Relaxed surfaces of Zr3Pd3Mg2 (P63/mcm)

Miller indices refer to the conventional cell with roughly a = 8.0 Å, c = 5.5 Å. A slab's termination, or an adsorbate's site, needn't be the most stable one. Unless it was free, the lattice is the bulk crystal's, which may come from another functional.

A (10-10) slab (8 Mg, 12 Pd and 12 Zr atoms), relaxed in RPBE:
32
Lattice="5.5479 0 0 0 8.0693 0 0 0 27.522" pbc="T T F"
Pd 4.161 1.547 7.671
Pd 1.387 6.522 7.671
Mg 0 4.035 7.891
Mg 2.774 4.035 7.891
Zr 1.387 1.001 8.661
Zr 4.161 7.069 8.661
Pd 1.387 3.226 10.228
Pd 4.161 4.843 10.228
Zr 4.161 1.985 10.275
Zr 1.387 6.084 10.275
Zr 1.387 0.995 12.012
Zr 4.161 7.074 12.012
Mg 0 4.035 12.589
Mg 2.774 4.035 12.589
Pd 4.161 1.607 13.039
Pd 1.387 6.462 13.039
Pd 1.387 2.428 14.483
Pd 4.161 5.642 14.483
Mg 0 0 14.933
Mg 2.774 0 14.933
Zr 4.161 3.039 15.51
Zr 1.387 5.03 15.51
Zr 1.387 2.05 17.247
Zr 4.161 6.02 17.247
Pd 4.161 0.808 17.294
Pd 1.387 7.261 17.294
Zr 4.161 3.034 18.861
Zr 1.387 5.035 18.861
Mg 0 0 19.631
Mg 2.774 0 19.631
Pd 1.387 2.487 19.851
Pd 4.161 5.582 19.851

A (10-10) slab with H added as an adsorbate (1 H, 8 Mg, 12 Pd and 12 Zr atoms), relaxed in RPBE with the first 22 atoms held:
33
Lattice="5.5479 0 0 0 8.0693 0 0 0 27.522" pbc="T T F"
Pd 4.161 1.547 6.421
Pd 1.387 6.522 6.421
Mg 0 4.035 6.641
Mg 2.774 4.035 6.641
Zr 1.387 1.001 7.411
Zr 4.161 7.069 7.411
Zr 4.161 1.985 9.025
Pd 1.387 3.226 8.978
Pd 4.161 4.843 8.978
Zr 1.387 6.084 9.025
Zr 1.387 0.995 10.762
Zr 4.161 7.074 10.762
Mg 0 4.035 11.339
Mg 2.774 4.035 11.339
Pd 4.161 1.607 11.789
Pd 1.387 6.462 11.789
Pd 1.387 2.428 13.233
Pd 4.161 5.642 13.233
Mg 0 0 13.683
Mg 2.774 0 13.683
Zr 4.161 3.039 14.26
Zr 1.387 5.03 14.26
Zr 1.387 2.042 16.014
Zr 4.161 6.005 15.994
Pd 1.387 7.278 16
Pd 4.161 0.811 16.069
Zr 4.161 3.036 17.632
Zr 1.387 5.188 17.749
Mg 0.014 8.067 18.379
Mg 2.76 8.067 18.379
Pd 1.387 2.539 18.593
Pd 4.161 5.545 18.648
H 1.387 6.729 19.147

A (10-10) slab with H added as an adsorbate (1 H, 8 Mg, 12 Pd and 12 Zr atoms), relaxed in RPBE with the first 22 atoms held:
33
Lattice="5.5479 0 0 0 8.0693 0 0 0 27.522" pbc="T T F"
Pd 4.161 1.547 6.421
Pd 1.387 6.522 6.421
Mg 0 4.035 6.641
Mg 2.774 4.035 6.641
Zr 1.387 1.001 7.411
Zr 4.161 7.069 7.411
Zr 4.161 1.985 9.025
Pd 1.387 3.226 8.978
Pd 4.161 4.843 8.978
Zr 1.387 6.084 9.025
Zr 1.387 0.995 10.762
Zr 4.161 7.074 10.762
Mg 0 4.035 11.339
Mg 2.774 4.035 11.339
Pd 4.161 1.607 11.789
Pd 1.387 6.462 11.789
Pd 1.387 2.428 13.233
Pd 4.161 5.642 13.233
Mg 0 0 13.683
Mg 2.774 0 13.683
Zr 4.161 3.039 14.26
Zr 1.387 5.03 14.26
Pd 4.233 0.829 16.028
Zr 1.412 2.06 15.975
Zr 4.156 6.025 16
Pd 1.293 7.251 16.053
Zr 1.382 5.031 17.621
Zr 4.148 2.969 17.73
Mg 2.755 8.064 18.268
Mg 5.519 0.012 18.453
Pd 1.35 2.482 18.628
Pd 4.166 5.594 18.592
H 5.239 1.931 19.287

A (10-10) slab with CO added as an adsorbate (1 C, 8 Mg, 1 O, 12 Pd and 12 Zr atoms), relaxed in RPBE with the first 22 atoms held:
34
Lattice="5.5479 0 0 0 8.0693 0 0 0 27.522" pbc="T T F"
Pd 4.161 1.547 6.421
Pd 1.387 6.522 6.421
Mg 0 4.035 6.641
Mg 2.774 4.035 6.641
Zr 1.387 1.001 7.411
Zr 4.161 7.069 7.411
Zr 4.161 1.985 9.025
Pd 1.387 3.226 8.978
Pd 4.161 4.843 8.978
Zr 1.387 6.084 9.025
Zr 1.387 0.995 10.762
Zr 4.161 7.074 10.762
Mg 0 4.035 11.339
Mg 2.774 4.035 11.339
Pd 4.161 1.607 11.789
Pd 1.387 6.462 11.789
Pd 1.387 2.428 13.233
Pd 4.161 5.642 13.233
Mg 0 0 13.683
Mg 2.774 0 13.683
Zr 4.161 3.039 14.26
Zr 1.387 5.03 14.26
Pd 4.108 0.853 15.985
Zr 1.351 2.034 15.991
Zr 4.199 6.044 16.002
Pd 1.47 7.217 16.014
Zr 4.092 3.058 17.745
Zr 1.414 5.02 17.772
Mg 0.026 0.033 18.272
Mg 2.811 0.005 18.311
Pd 1.351 2.307 18.616
Pd 4.368 5.733 18.642
C 2.93 4.081 19.227
O 2.05 4.79 19.865

A (10-10) slab with CO added as an adsorbate (1 C, 8 Mg, 1 O, 12 Pd and 12 Zr atoms), relaxed in RPBE with the first 22 atoms held:
34
Lattice="5.5479 0 0 0 8.0693 0 0 0 27.522" pbc="T T F"
Pd 4.161 1.547 6.421
Pd 1.387 6.522 6.421
Mg 0 4.035 6.641
Mg 2.774 4.035 6.641
Zr 1.387 1.001 7.411
Zr 4.161 7.069 7.411
Zr 4.161 1.985 9.025
Pd 1.387 3.226 8.978
Pd 4.161 4.843 8.978
Zr 1.387 6.084 9.025
Zr 1.387 0.995 10.762
Zr 4.161 7.074 10.762
Mg 0 4.035 11.339
Mg 2.774 4.035 11.339
Pd 4.161 1.607 11.789
Pd 1.387 6.462 11.789
Pd 1.387 2.428 13.233
Pd 4.161 5.642 13.233
Mg 0 0 13.683
Mg 2.774 0 13.683
Zr 4.161 3.039 14.26
Zr 1.387 5.03 14.26
Pd 4.161 0.775 16.043
Zr 1.387 2.003 15.996
Zr 4.161 5.984 16.03
Pd 1.387 7.204 15.983
Zr 4.161 2.962 17.621
Zr 1.387 5.033 17.758
Mg 0.007 7.962 18.329
Mg 2.767 7.962 18.329
Pd 1.387 2.367 18.6
Pd 4.161 5.487 18.649
C 1.387 5.575 19.935
O 1.387 5.732 21.099
